Relaxed structures: amorphous Sb34Ge6Se60

A learned potential made each cell by melting and quenching, and DFT then relaxed it at 0 K.

A cell of the glass, with its volume free (6 Ge, 34 Sb and 60 Se atoms), relaxed in r2SCAN+rVV10:
100
Lattice="14.6948 0 0 0 14.6948 0 0 0 14.6948" pbc="T T T"
Se 2.205 3.771 0.031
Se 5.32 6.986 0.096
Ge 8.099 9.822 0.222
Se 9.696 11.589 0.193
Se 3.105 12.242 0.167
Se 0.141 14.3 0.42
Se 11.748 7.419 0.832
Se 11.056 2.512 0.871
Se 6.554 14.262 0.903
Se 13.207 11.052 0.97
Sb 2.838 7.612 1.065
Sb 13.954 8.662 1.497
Se 8.595 5.474 1.559
Sb 7.754 3.008 1.777
Sb 8.883 13.469 1.879
Sb 14.122 4.912 1.992
Se 5.197 3.694 2.174
Se 8.051 8.909 2.417
Sb 6.519 6.743 2.492
Se 3.183 0.52 2.554
Sb 3.867 12.673 2.611
Se 14.487 2.411 2.694
Se 3.608 9.289 2.721
Se 12.348 13.863 3.002
Ge 0.763 14.529 2.96
Sb 11.972 1.745 3.197
Sb 11.085 7.319 3.34
Se 1.516 5.496 3.503
Se 12.287 5.03 3.833
Se 1.501 12.124 3.807
Se 13.086 8.926 3.917
Sb 7.61 11.965 3.865
Sb 5.996 0.127 4.419
Se 9.996 11.253 4.733
Sb 1.494 8.136 5.054
Se 9.238 3.455 5.161
Sb 11.332 13.359 5.452
Se 8.268 14.485 5.589
Sb 0.325 4.481 5.686
Se 3.862 7.255 5.764
Se 0.756 0.839 5.86
Se 8.036 7.368 5.929
Se 13.431 11.866 5.929
Se 5.576 2.369 6.072
Se 4.595 13.31 6.072
Sb 1.834 13.135 6.252
Se 2.654 3.735 6.692
Se 0.105 6.768 6.829
Sb 11.925 3.078 6.856
Se 1.335 10.085 6.984
Sb 8.735 5.142 7.091
Sb 8.149 1.955 7.151
Se 7.427 10.93 7.709
Se 11.241 5.385 7.817
Sb 3.115 5.993 7.92
Sb 4.427 0.983 7.981
Se 11.138 9.225 7.968
Sb 6.494 7.822 8.065
Se 10.629 1.38 8.282
Sb 0.963 1.548 8.408
Sb 12.89 11.157 8.386
Se 13.977 3.498 8.582
Se 5.588 5.421 8.557
Se 10.844 12.791 8.635
Ge 9.563 10.804 8.722
Sb 2.972 9.318 8.808
Se 6.641 14.575 8.891
Se 13.903 14.362 9.063
Se 3.689 11.786 9.198
Se 8.561 7.293 9.697
Sb 6.159 11.606 10.007
Se 4.362 2.515 10.323
Se 8.242 3.482 10.303
Se 0.883 8.98 10.35
Sb 10.747 2.814 10.904
Se 5.663 9.218 11.066
Se 9.256 10.845 11.101
Sb 6.347 1.183 11.2
Ge 7.996 8.847 11.365
Ge 14.136 14.43 11.409
Se 3.3 5.98 11.609
Se 1.75 14.032 11.715
Se 9.864 0.636 12.132
Ge 1.625 7.611 12.128
Se 12.82 12.643 12.24
Se 4.879 13.788 12.248
Sb 1.436 4.238 12.266
Se 13.408 1.753 12.529
Sb 8.141 4.808 12.58
Se 14.506 6.225 12.8
Se 10.634 4.692 12.91
Sb 7.036 12.912 13.433
Se 8.797 8.05 13.454
Se 2.376 9.184 13.705
Se 7.411 2.578 13.939
Sb 0.143 11.928 13.859
Sb 11.644 0.412 13.989
Sb 2.658 0.041 14.162
Sb 4.787 4.273 14.374
Se 5.988 10.734 14.434

A cell of the glass, with its volume free (6 Ge, 34 Sb and 60 Se atoms), relaxed in r2SCAN+rVV10:
100
Lattice="14.5076 0 0 0 14.5076 0 0 0 14.5076" pbc="T T T"
Sb 13.442 14.154 0.039
Sb 2.496 8.214 0.077
Se 0.102 11.841 0.153
Se 10.301 2.083 0.295
Se 6.79 3.951 0.286
Se 8.4 7.386 0.486
Se 7.442 10.885 0.997
Sb 1.601 2.981 1.313
Se 4.854 8.021 1.264
Ge 9.304 9.418 1.307
Se 1.724 0.44 1.392
Se 13.549 2.971 1.859
Sb 13.744 8.347 1.851
Se 11.952 12.987 1.927
Sb 5.347 2.518 1.999
Se 1.417 6.885 2.156
Se 12.013 6.441 2.335
Se 5.037 13.442 2.42
Se 4.736 4.769 3.126
Se 7.513 1.945 3.277
Se 2.204 10.817 3.312
Sb 10.618 0.246 3.437
Se 8.796 12.871 3.398
Se 10.026 9.323 3.532
Sb 13.496 4.807 3.689
Ge 6.879 14.201 3.734
Se 8.436 5.57 3.813
Sb 0.64 13.906 3.756
Sb 2.449 3.628 4.06
Sb 3.905 8.833 4.128
Sb 7.692 8.243 4.305
Sb 3.393 13.577 4.489
Se 5.836 10.556 4.611
Se 4.037 1.702 4.811
Se 11.495 3.642 4.904
Se 0.288 1.668 5.043
Se 13.943 8.986 5.199
Se 11.951 13.727 5.435
Ge 1.188 10.545 5.472
Sb 6.721 4.666 5.581
Sb 10.383 5.989 5.733
Se 5.508 6.935 5.994
Se 6.243 13.958 6.017
Se 9.146 1.458 6.345
Se 0.636 12.567 6.45
Se 8.916 8.657 6.585
Se 2.912 9.278 6.632
Sb 4.726 11.384 6.883
Sb 8.761 13.471 6.989
Sb 11.655 1.261 7.073
Sb 1.772 1.177 7.174
Se 1.884 3.802 7.437
Se 8.729 5.003 7.502
Se 12.787 6.523 7.622
Sb 12.846 9.131 7.597
Sb 7.2 7.608 8.286
Se 6.253 10.19 8.603
Se 14.341 0.66 8.866
Se 10.982 13.785 8.935
Se 0.453 9.556 9.001
Se 7.245 14.053 9.021
Se 5.497 3.286 9.142
Ge 3.29 4.075 9.331
Se 11.527 3.627 9.441
Se 3.148 6.456 9.356
Se 3.036 12.009 9.727
Sb 9.804 10.491 9.797
Sb 14.257 3.187 9.994
Sb 11.737 6.153 10.123
Sb 2.926 0.175 10.204
Sb 13.665 11.55 10.183
Se 8.735 8.281 10.47
Sb 9.143 14.294 10.756
Se 14.257 6.086 10.913
Se 11.959 9.743 11.013
Se 2.335 3.006 11.225
Sb 5.125 11.451 11.235
Se 5.287 0.115 11.395
Ge 4.035 6.919 11.489
Se 8.134 2.883 11.607
Se 6.28 6.225 11.733
Sb 5.666 3.633 11.809
Se 3.558 9.205 11.788
Se 8.659 11.853 11.794
Sb 11.145 2.862 12.323
Sb 1.252 11.6 12.319
Se 1.545 14.201 12.357
Se 13.691 2.427 12.508
Se 11.888 13.399 12.511
Se 11.185 5.401 13.039
Se 2.71 5.957 13.245
Sb 13.807 5.544 13.443
Se 13.803 8.154 13.748
Se 4.334 11.853 13.794
Ge 8.104 2.168 13.943
Sb 4.563 14.43 13.911
Sb 6.543 8.935 14.002
Sb 10.116 12.465 14.188
Se 7.247 14.492 14.295
Se 11.053 10.051 14.37

A cell of the glass, with its volume free (6 Ge, 34 Sb and 60 Se atoms), relaxed in r2SCAN+rVV10:
100
Lattice="14.608 0 0 0 14.608 0 0 0 14.608" pbc="T T T"
Ge 2.508 9.754 0.106
Se 4.771 14.14 0.13
Sb 7.632 0.793 0.176
Se 13.184 11.438 0.276
Se 9.897 2.248 0.579
Sb 12.117 6.777 0.607
Sb 5.252 3.543 0.742
Sb 3.032 1.53 0.766
Se 1.004 8.08 0.762
Sb 10.441 10.592 0.945
Sb 13.222 3.071 1.131
Se 1.111 4.019 1.134
Se 7.808 9.612 1.653
Se 2.152 11.468 1.666
Se 9.979 5.89 1.782
Se 6.841 2.165 2.285
Se 9.566 12.826 2.291
Se 13.672 0.929 2.43
Sb 14.482 10.167 2.362
Se 3.401 6.044 2.834
Se 11.486 9.339 2.947
Ge 7.872 11.451 3.242
Se 3.119 0.936 3.307
Se 5.766 12.499 3.291
Se 7.075 5.857 3.471
Se 13.936 6.046 3.488
Sb 5.237 7.637 3.743
Sb 9.241 7.563 3.674
Sb 11.862 4.496 3.931
Se 13.717 12.409 4.041
Sb 4.512 2.915 4.365
Sb 0.319 2.204 4.497
Se 10.984 0.362 4.764
Se 0.952 9.13 4.938
Se 2.663 12.315 5.074
Sb 11.232 12.388 5.074
Sb 2.271 6.149 5.216
Se 8.756 3.194 5.296
Se 8.114 10.608 5.407
Se 10.609 6.176 5.488
Sb 13.176 7.81 5.45
Sb 5.348 11.01 5.454
Sb 7.928 0.768 5.658
Se 13.061 3.423 6.023
Se 2.676 3.683 6.083
Se 4.516 7.162 6.22
Sb 0.376 11.377 6.211
Se 0.098 0.365 6.328
Se 5.523 1.697 6.425
Sb 6.742 4.695 6.375
Sb 3.336 13.903 7.039
Sb 12.172 0.814 7.061
Se 7.941 7.029 7.098
Se 14.227 6.221 7.339
Se 5.661 12.716 7.359
Se 11.938 12.771 7.604
Se 12.913 9.624 7.844
Se 8.784 1.006 8.119
Se 10.118 4.305 8.329
Se 2.18 9.199 8.343
Ge 0.033 8.231 8.533
Sb 9.885 6.82 8.928
Se 6.437 4.064 8.954
Se 2.123 12.669 9.029
Se 2.68 1.787 9.213
Se 8.455 11.458 9.247
Se 2.953 5.567 9.454
Sb 6.119 6.53 9.648
Sb 9.743 13.704 9.611
Sb 1.06 3.745 9.776
Sb 11.86 3.507 10.034
Ge 1.413 0.001 10.172
Se 13.667 0.273 10.207
Sb 2.632 8.344 10.84
Se 0.166 7.506 10.853
Se 8.291 6.852 11.01
Se 12.888 11.2 11.108
Se 12.094 5.819 11.213
Ge 7.309 12.002 11.253
Se 9.911 2.477 11.414
Sb 4.472 4.8 11.426
Se 7.782 14.288 11.453
Se 4.952 11.773 11.693
Sb 4.577 14.396 12.149
Se 1.584 3.197 12.219
Se 1.728 10.484 12.514
Sb 13.454 13.345 12.467
Se 2 14.249 12.461
Se 8.096 10.411 12.822
Sb 13.765 9.604 12.985
Se 10.958 13.716 13.06
Se 6.417 2.545 13.228
Sb 10.385 5.589 13.163
Se 3.254 6.361 13.248
Ge 11.019 1.474 13.288
Se 13.292 2.165 13.274
Sb 0.847 5.353 13.495
Se 10.689 8.204 13.518
Se 4.747 8.933 14.519
Sb 6.231 11.077 14.509

A cell of the glass, with its volume free (6 Ge, 34 Sb and 60 Se atoms), relaxed in r2SCAN+rVV10:
100
Lattice="14.5092 0 0 0 14.5092 0 0 0 14.5092" pbc="T T T"
Sb 10.253 3.396 0.028
Se 3.324 3.47 0.313
Sb 3.015 0.868 0.576
Se 9.766 0.803 0.765
Se 12.704 3.112 1.004
Sb 5.924 9.393 1.051
Se 6.068 6.606 1.181
Se 5.815 12.342 1.337
Sb 9.394 12.153 1.36
Sb 1.863 9.305 1.567
Se 0.51 6.256 1.697
Ge 9.784 8.318 1.993
Se 1.948 11.921 2.099
Sb 12.898 14.393 2.146
Se 11.897 9.262 2.307
Sb 4.797 3.866 2.461
Sb 1.083 3.191 2.931
Se 9.533 6.121 2.876
Ge 4.173 11.759 2.941
Se 0.712 0.597 3.086
Ge 9.557 1.089 3.125
Se 4.525 9.42 3.328
Se 8.072 9.464 3.254
Se 3.652 5.973 3.444
Se 13.344 12.173 3.428
Sb 10.872 11.341 3.672
Se 8.339 2.998 3.799
Sb 13.518 6.322 3.865
Sb 7.279 6.941 3.922
Se 8.184 13.87 3.964
Se 11.704 1.18 4.077
Se 3.363 2.331 4.063
Se 4.619 13.176 4.804
Se 0.908 7.745 4.935
Sb 6.696 1.327 4.986
Se 14.347 4.073 5.006
Se 11.712 8.975 5.721
Sb 3.558 4.973 5.88
Sb 14.239 9.88 5.896
Se 6.103 4.329 6.233
Se 8.291 7.622 6.504
Se 1.061 13.572 6.528
Sb 6.876 9.874 6.613
Se 2.811 10.258 6.607
Ge 3.262 12.5 6.686
Sb 10.221 4.439 6.886
Se 4.248 7.302 6.926
Sb 9.976 0.324 7.039
Se 8.921 11.464 7.077
Se 7.611 1.302 7.4
Se 12.32 12.264 7.629
Sb 0.613 1.363 7.676
Se 11.526 2.338 7.715
Se 12.061 6.064 7.727
Sb 6.59 6.109 8.13
Sb 11.458 9.788 8.167
Se 3.083 1.817 8.342
Se 1.212 5.25 8.409
Ge 2.192 7.559 8.454
Se 14.07 9.185 8.468
Se 4.53 13.069 8.592
Se 8.753 4.564 9.007
Sb 14.493 12.108 9.074
Se 6.538 9.513 9.163
Sb 8.005 12.27 9.459
Ge 2.611 3.822 9.592
Se 9.922 14.235 9.588
Sb 4.156 10.647 9.786
Se 14.114 0.285 9.941
Se 4.862 4.417 10.136
Sb 11.738 5.335 10.219
Se 3.007 7.875 10.785
Se 10.001 7.13 10.951
Se 9.402 10.86 11.135
Sb 8.568 1.88 11.194
Se 13.675 6.864 11.188
Se 13.011 11.283 11.257
Sb 1.957 0.657 11.357
Se 1.473 3.252 11.573
Se 1.964 11.992 11.592
Se 6.524 7.31 11.904
Se 5.657 11.247 11.881
Sb 4.28 6.056 12.13
Sb 10.875 12.771 12.125
Se 10.92 2.365 12.226
Sb 11.831 8.174 12.508
Se 8.022 14.102 12.47
Se 4.54 0.361 12.967
Se 7.221 3.144 13.288
Sb 0.004 11.763 13.396
Sb 3.886 12.122 13.554
Se 0.802 0.629 13.734
Sb 7.959 6.343 13.86
Se 0.069 9.298 14.119
Se 3.624 9.252 14.133
Sb 13.835 5.079 14.194
Se 9.049 8.703 14.232
Se 11.408 11.513 14.314
Se 11.62 6.368 14.426
Sb 6.935 0.89 14.468

A cell of the glass, with its volume free (6 Ge, 34 Sb and 60 Se atoms), relaxed in r2SCAN+rVV10:
100
Lattice="14.5171 0 0 0 14.5171 0 0 0 14.5171" pbc="T T T"
Se 6.461 8.055 0.225
Se 12.642 0.132 0.433
Sb 6.863 10.652 0.361
Se 8.746 13.453 0.436
Se 4.897 5.118 0.603
Se 10.093 9.345 0.603
Sb 3.014 13.901 0.633
Se 9.552 5.498 0.954
Ge 8.575 7.683 1.216
Se 13.439 3.9 1.307
Se 5.361 0.07 1.495
Se 1.676 1.495 1.577
Se 13.767 9.851 1.592
Sb 3.238 6.711 1.776
Ge 12.459 1.879 2.024
Sb 3.261 10.329 2.002
Se 10.106 2.028 2.408
Sb 4.521 3.247 2.493
Sb 12.009 7.474 2.451
Se 0.039 7.016 2.686
Se 2.188 12.625 2.782
Se 11.545 12.559 2.758
Se 5.547 10.3 3.261
Sb 9.435 10.337 3.348
Se 8.518 7.826 3.629
Se 6.646 4.172 3.69
Se 2.773 4.967 3.718
Sb 14.286 4.701 3.817
Sb 13.477 11.176 3.823
Sb 4.81 7.861 4.044
Sb 5.126 13.902 3.998
Se 13.337 1.182 4.131
Se 11.526 5.288 4.074
Se 7.536 0.259 4.518
Se 11.691 9.286 4.529
Sb 11.206 14.302 4.723
Se 2.619 9 4.887
Se 4.101 1.611 5.04
Sb 6.566 2.424 5.638
Se 8.589 11.198 5.776
Se 14.504 6.681 6.128
Se 12.757 12.989 6.373
Sb 11.89 6.351 6.451
Se 1.391 2.983 6.714
Sb 8.836 8.844 6.749
Se 4.884 12.108 6.784
Se 6.323 8.184 7.125
Sb 2.008 13.842 7.062
Se 8.781 5.448 7.19
Sb 3.371 10.045 7.325
Se 9.567 1.689 7.441
Se 12.277 3.936 7.353
Se 1.097 11.42 7.375
Sb 14.254 1.241 7.815
Se 3.244 5.993 7.801
Sb 0.755 5.122 8.073
Sb 10.996 12.193 8.29
Se 5.821 1.133 8.624
Sb 10.079 3.896 8.803
Ge 8.105 0.714 9.047
Sb 7.344 6.753 9.099
Se 8.216 12.896 9.056
Se 8.981 9.654 9.287
Sb 5.285 13.024 9.279
Se 6.109 4.481 9.444
Se 2.728 14.067 9.551
Se 11.906 6.955 9.65
Se 12.847 10.748 9.669
Se 1.048 8.185 9.877
Ge 3.049 6.901 9.984
Se 11.62 14.169 9.993
Sb 2.885 2.271 10.1
Se 0.264 2.38 10.164
Se 4.029 10.651 10.422
Sb 1.516 10.64 10.802
Se 8.856 1.716 11.101
Se 4.99 7.811 11.052
Sb 10.652 8.771 11.122
Ge 12.794 12.54 11.229
Se 2.759 5.054 11.528
Sb 13.358 5.855 11.528
Sb 5.379 5.262 11.834
Se 8.909 6.914 11.993
Se 0.324 13.592 11.965
Sb 6.441 1.967 12.101
Se 7.616 10.618 12.341
Sb 8.506 13.037 12.305
Se 6.017 13.917 12.311
Se 11.59 4.058 12.387
Se 3.175 1.563 12.598
Sb 13.492 1.265 12.727
Se 11.928 11.601 13.212
Se 1.148 9.83 13.285
Ge 10.545 5.967 13.375
Se 12.46 7.443 13.435
Sb 1.21 2.837 13.948
Se 4.375 11.107 14.242
Sb 9.602 1.321 14.45
Se 7.339 2.696 14.41
Sb 14.319 11.784 14.356

A cell of the glass, with its volume free (6 Ge, 34 Sb and 60 Se atoms), relaxed in r2SCAN+rVV10:
100
Lattice="14.7648 0 0 0 14.7648 0 0 0 14.7648" pbc="T T T"
Se 1.066 5.451 0.136
Se 12.038 4.051 0.262
Se 9.553 1.04 0.356
Se 3.496 11.979 0.353
Se 8.506 9.019 0.45
Sb 3.117 3.373 0.795
Sb 10.901 10.183 0.831
Se 14.088 11.224 0.969
Sb 11.155 13.842 1.013
Sb 6.092 10.306 1.157
Se 4.381 0.947 1.311
Sb 0 1.586 1.716
Sb 8.504 6.772 1.949
Sb 6.492 2.403 2.24
Se 5.347 4.76 2.195
Se 0.99 14.058 2.42
Se 11.047 6.884 2.488
Sb 11.626 4.366 2.885
Se 1.835 3.103 3.034
Se 8.406 14.539 3.042
Se 5.217 8.64 3.069
Se 5.014 12.831 3.31
Se 11.916 1.222 3.568
Se 9.188 3.735 3.578
Se 8.271 11.056 3.718
Sb 3.654 0.398 3.856
Sb 1.377 6.97 3.9
Se 0.931 9.508 4.208
Ge 6.794 9.4 4.632
Sb 9.621 1.37 4.743
Se 5.704 1.859 4.688
Sb 7.127 13.129 4.852
Se 8.164 7.577 5.248
Ge 3.742 11.513 5.331
Sb 12.814 14.074 5.272
Se 3.389 6.552 5.513
Se 14.552 5.837 5.655
Se 0.649 12.589 6.078
Se 10.514 13.249 6.207
Se 5.671 10.283 6.477
Sb 9.857 8.895 6.739
Sb 0.304 10.044 6.665
Se 4.138 13.686 6.663
Se 13.353 1.251 6.88
Ge 1.757 5.68 6.974
Se 11 6.67 7.333
Se 2.491 3.512 7.627
Sb 6.841 3.613 7.696
Se 7.671 0.31 7.795
Se 6.068 6.123 7.899
Se 2.579 10.246 7.907
Sb 7.827 11.684 8.209
Sb 2.217 12.826 8.198
Sb 10.103 14.557 8.485
Se 8.284 9.165 8.831
Se 9.229 3.624 8.935
Se 1.591 7.06 8.89
Se 13.587 12.676 9.032
Sb 9.229 6.206 9.269
Sb 13.373 0.479 9.391
Se 13.738 3.965 9.362
Ge 1.187 3.182 9.592
Sb 13.864 6.611 9.612
Se 5.755 11.903 9.746
Se 1.158 0.827 9.913
Se 5.63 2.914 9.88
Se 9.69 12.492 9.92
Sb 5.789 14.627 9.921
Se 12.252 9.597 10.134
Sb 4.865 5.937 10.219
Se 4.121 8.449 10.595
Se 10.894 6.222 11.315
Sb 12.792 11.836 11.381
Se 7.89 0.354 11.487
Sb 7.709 3.199 11.559
Se 2.255 3.931 11.568
Se 7.069 6.131 11.617
Se 11.019 2.553 11.731
Sb 10.332 8.759 11.695
Sb 6.078 9.246 12.081
Se 0.45 11.204 12.071
Se 14.428 6.819 12.177
Se 4.297 14.676 12.319
Sb 4.329 11.648 12.588
Sb 0.027 3.964 13.018
Sb 2.258 6.949 12.966
Se 5.718 2.883 13.393
Se 6.74 12.042 13.391
Sb 6.45 14.736 13.712
Se 11.865 8.596 13.831
Ge 11.352 2.025 13.908
Ge 14.575 9.545 13.9
Se 10.073 12.134 14.127
Se 12.943 0.182 14.183
Se 1.288 1.751 14.213
Sb 6.073 5.35 14.293
Se 5.316 8.307 14.424
Se 2.208 9.054 14.358
Se 8.629 5.126 14.699
Sb 0.995 12.87 14.693
